Relaxed structures from a DFT study of gaseous HfF2(OH)2; name: difluorodihydroxohafnium

They can include metastable forms and fragments. An ion may have rearranged or come apart. Learned potentials proposed many of the starting structures.

The neutral form of HfF2(OH)2 (2 F, 2 H, 1 Hf and 2 O atoms, singlet), relaxed in ωB97X-D3(BJ):
7
pbc="F F F"
Hf 0.296 0.368 0.034
F 2.205 0.279 -0.152
F -0.195 2.192 0.386
O -0.237 -0.722 1.518
H -0.565 -1.338 2.164
O -0.522 -0.197 -1.605
H -0.981 -0.582 -2.344

The cation of HfF2(OH)2 (2 F, 2 H, 1 Hf and 2 O atoms, charge +1, doublet), relaxed in ωB97X-D3(BJ):
7
pbc="F F F"
Hf 0.477 0.71 0.146
F 2.294 0.783 -0.299
F -0.263 2.242 0.926
O -0.223 -0.993 0.935
H -0.107 -1.956 0.915
O -0.629 -0.281 -1.204
H -1.549 -0.506 -1.42

The anion of HfF2(OH)2 (2 F, 2 H, 1 Hf and 2 O atoms, charge -1, doublet), relaxed in ωB97X-D3(BJ):
7
pbc="F F F"
Hf -0.404 0.358 0.205
F 1.525 0.932 0.249
F -2.351 0.018 0.267
O 0.044 -1.095 1.532
H 0.972 -1.19 1.755
O -0.324 0.399 -1.812
H 0.537 0.579 -2.195
